Relaxed structures: R-3 Ba2BiSbO6(10-11) on P63mc GaN(10-10)

2 cells of Ba2BiSbO6(10-11) on 4 of GaN(10-10), with [1-10-1] along [1-21-3]; the film is strained by +4.9% and −0.2% in the plane and −1.9% along its normal. The learned potential PET-MAD placed the film on the substrate, for up to three pairs of terminations. DFT then relaxed up to 6 Å on each side of the interface, with the rest of the substrate held and the rest of the film rigid, and the same atoms of each slab alone.

The interface (16 Ba, 8 Bi, 56 Ga, 56 N, 48 O and 8 Sb atoms), relaxed in r2SCAN+rVV10:
192
Lattice="3.1824 5.1828 0 -9.5471 5.1828 0 0 0 51.2" pbc="T T F"
N -3.182 3.224 6.777
N 0 3.224 6.777
N -6.364 8.407 6.777
N -3.182 8.407 6.777
Ga -6.366 5.015 7.041
Ga -3.184 5.015 7.041
Ga -0.001 5.015 7.041
Ga -6.366 10.198 7.041
Ga -4.772 2.605 7.581
Ga -1.59 2.605 7.581
Ga 1.593 2.605 7.581
Ga -4.772 7.788 7.581
N -7.957 5.841 7.655
N -4.774 5.841 7.655
N -1.592 5.841 7.655
N 1.591 5.841 7.655
N -4.773 3.223 9.502
N -1.59 3.223 9.502
N 1.592 3.223 9.502
N -4.773 8.406 9.502
Ga -7.957 5.163 9.556
Ga -4.774 5.163 9.556
Ga -1.592 5.163 9.556
Ga 1.59 5.163 9.556
N -0.002 0.646 10.419
Ga -3.181 2.606 10.409
Ga 0.001 2.606 10.409
N -6.367 5.829 10.419
N -3.184 5.829 10.419
N -0.002 5.829 10.419
Ga -6.364 7.788 10.409
Ga -3.181 7.788 10.409
Ga 0 0 12.258
N -3.182 3.23 12.258
N 0 3.23 12.258
Ga -6.365 5.183 12.258
Ga -3.182 5.183 12.258
Ga 0 5.183 12.258
N -6.365 8.413 12.258
N -3.182 8.413 12.258
Ga -4.774 2.591 13.177
Ga -1.591 2.591 13.177
Ga 1.591 2.591 13.177
N -7.956 5.822 13.177
N -4.774 5.822 13.177
N -1.591 5.822 13.177
N 1.591 5.822 13.177
Ga -4.774 7.774 13.177
N -4.774 3.23 15.014
N -1.591 3.23 15.014
N 1.591 3.23 15.014
Ga -7.956 5.183 15.014
Ga -4.774 5.183 15.014
Ga -1.591 5.183 15.014
Ga 1.591 5.183 15.014
N -4.774 8.413 15.014
N 0 0.639 15.932
Ga -3.182 2.591 15.932
Ga 0 2.591 15.932
N -6.365 5.822 15.932
N -3.182 5.822 15.932
N 0 5.822 15.932
Ga -6.365 7.774 15.932
Ga -3.182 7.774 15.932
Ga 0 0 17.77
N -3.182 3.23 17.77
N 0 3.23 17.77
Ga -6.365 5.183 17.77
Ga -3.182 5.183 17.77
Ga 0 5.183 17.77
N -6.365 8.413 17.77
N -3.182 8.413 17.77
Ga -4.774 2.591 18.689
Ga -1.591 2.591 18.689
Ga 1.591 2.591 18.689
N -7.956 5.822 18.689
N -4.774 5.822 18.689
N -1.591 5.822 18.689
N 1.591 5.822 18.689
Ga -4.774 7.774 18.689
N -4.749 3.223 20.531
N 1.556 3.245 20.538
Ga -7.987 5.191 20.499
Ga -4.758 5.168 20.486
Ga -1.563 5.163 20.531
Ga 1.58 5.206 20.546
N -4.775 8.42 20.534
N -1.581 3.21 20.558
N -6.37 5.854 21.323
N 0.014 0.645 21.445
N -3.189 5.812 21.373
Ga -3.152 7.741 21.382
Ga -6.408 7.806 21.4
Ga -3.163 2.539 21.479
N 0 5.785 21.471
Ga -0.006 2.605 21.551
Ga -6.373 5.211 23.086
Ga -3.16 5.15 23.203
Ga -0.025 0.038 23.299
N -3.18 3.224 23.311
N -6.402 8.424 23.3
N -3.172 8.417 23.265
Ga 0.009 5.183 23.427
N 0.013 3.215 23.462
Ga -4.808 7.583 23.797
N -4.803 5.765 24.081
N -1.65 5.809 24.1
N -7.91 5.796 24.179
N 1.619 5.861 24.171
Ga -1.531 7.671 24.192
Ga -1.651 2.581 24.334
Ga -7.924 7.743 24.365
Bi -6.758 4.524 25.75
O -4.786 2.969 26.084
O 1.774 2.922 26.216
O -1.967 2.96 26.262
Ba -3.013 5.606 26.433
Ba -0.686 0.488 26.653
O -0.25 5.711 26.912
O -5.886 5.936 27.018
O -5.148 8.772 26.986
Sb -3.458 2.319 27.556
Sb -6.602 7.613 27.786
O -3.523 4.043 28.509
O -8.103 6.589 28.629
Ba -0.373 4.022 28.826
O 2.331 3.996 28.839
O -1.904 6.966 28.754
O -2.03 1.774 28.958
Ba -6.542 4.195 29.108
O -5.259 7.169 29.245
Bi -0.338 0.684 30.138
Bi -3.443 5.964 30.076
O -7.959 4.932 31.198
O -1.594 4.932 31.198
Ba -3.528 2.388 31.332
Ba -6.71 7.571 31.332
O 0.004 2.574 31.4
O -3.178 7.757 31.4
O -5.109 5.084 31.669
O 1.256 5.084 31.669
Sb -6.681 4.164 32.556
Sb -0.317 4.164 32.556
O -1.888 3.242 33.445
O -5.07 8.425 33.445
O -7 5.752 33.715
O -0.635 5.752 33.715
Ba -0.291 0.756 33.781
Ba -3.473 5.939 33.781
O -5.408 3.394 33.916
O 0.957 3.394 33.916
Bi -3.5 2.457 34.98
Bi -6.682 7.639 34.98
O -1.594 1.517 36.048
O -4.777 6.7 36.048
Ba -6.71 4.155 36.181
Ba -0.346 4.155 36.181
O -3.178 4.341 36.249
O -6.361 9.524 36.249
O -8.291 6.851 36.518
O -1.926 6.851 36.518
Sb -0.317 0.749 37.405
Sb -3.499 5.932 37.405
O -5.07 5.009 38.294
O 1.294 5.009 38.294
O -0.635 2.336 38.564
Ba -3.473 2.523 38.631
O -3.818 7.519 38.564
Ba -6.656 7.706 38.631
O -8.59 5.161 38.765
O -2.225 5.161 38.765
Bi -6.712 4.224 39.817
Bi -0.299 4.262 39.836
O -4.787 3.19 40.9
O 1.578 3.313 40.902
Ba -3.589 5.912 40.928
O 0.019 6.118 41.121
Ba -0.354 0.912 41.202
O -6.39 6.082 41.204
O -5.029 8.485 41.259
O -1.952 3.505 41.499
Sb -3.542 2.547 42.308
Sb -6.639 7.764 42.262
O -2.131 6.657 43.085
O -8.121 6.941 43.211
O -6.688 9.458 43.209
O -4.165 4.268 43.316
Ba 0.161 4.356 43.399
Ba -7.183 4.552 43.428
O -2.499 1.724 43.673
O -5.152 7.027 43.67
Bi -3.554 5.936 44.411

The strained slab of R-3 Ba2BiSbO6(10-11) alone (16 Ba, 8 Bi, 48 O and 8 Sb atoms), relaxed in r2SCAN+rVV10:
80
Lattice="3.1824 5.1828 0 -9.5471 5.1828 0 0 0 32" pbc="T T F"
Bi -6.618 4.177 6.581
O -5.04 3.081 7.348
O 1.879 3.19 7.315
Ba -0.777 0.566 7.594
Ba -3.008 5.56 7.566
O -6.005 5.85 7.655
O -2.07 3.171 7.767
O -0.3 5.836 7.775
O -4.868 8.661 7.894
Sb -3.531 2.336 8.73
Sb -6.635 7.559 8.683
O -8.21 6.595 9.5
O -3.764 4.011 9.804
Ba -0.281 4.014 9.785
O -1.937 6.775 9.757
O -7.012 9.172 9.869
O -2.178 1.601 10.072
Ba -6.579 4.19 10.05
O -5.374 6.918 10.074
Bi -0.334 0.654 11.154
Bi -3.454 5.879 11.174
O -7.954 4.936 12.217
O -1.59 4.936 12.217
Ba -3.523 2.391 12.351
O 0.009 2.577 12.419
Ba -6.706 7.574 12.351
O -3.173 7.76 12.419
O -5.104 5.087 12.688
O 1.261 5.087 12.688
Sb -6.677 4.168 13.575
Sb -0.312 4.168 13.575
O -1.883 3.246 14.464
O -5.066 8.428 14.464
O -6.995 5.755 14.734
O -0.631 5.755 14.734
Ba -0.286 0.759 14.8
Ba -3.469 5.942 14.8
O -5.403 3.397 14.935
O 0.962 3.397 14.935
Bi -3.495 2.46 15.999
Bi -6.677 7.643 15.999
O -1.59 1.52 17.067
O -4.772 6.703 17.067
Ba -6.706 4.159 17.201
Ba -0.341 4.159 17.201
O -3.173 4.345 17.269
O -6.356 9.528 17.269
O -8.286 6.855 17.538
O -1.922 6.855 17.538
Sb -0.312 0.752 18.425
Sb -3.494 5.935 18.425
O -5.066 5.013 19.314
O 1.299 5.013 19.314
O -0.631 2.34 19.583
Ba -3.469 2.527 19.65
O -3.813 7.523 19.583
Ba -6.651 7.709 19.65
O -8.585 5.165 19.785
O -2.221 5.165 19.785
Bi -6.707 4.227 20.836
Bi -0.294 4.265 20.855
O -4.782 3.194 21.919
O 1.583 3.316 21.921
Ba -3.584 5.915 21.947
O 0.023 6.122 22.141
Ba -0.35 0.916 22.221
O -6.385 6.086 22.223
O -5.024 8.488 22.278
O -1.948 3.509 22.518
Sb -3.537 2.551 23.328
Sb -6.634 7.768 23.281
O -2.127 6.661 24.104
O -8.116 6.944 24.23
O -6.683 9.461 24.228
O -4.16 4.272 24.335
Ba 0.166 4.359 24.418
Ba -7.178 4.556 24.448
O -2.495 1.727 24.692
O -5.147 7.031 24.689
Bi -3.549 5.94 25.43
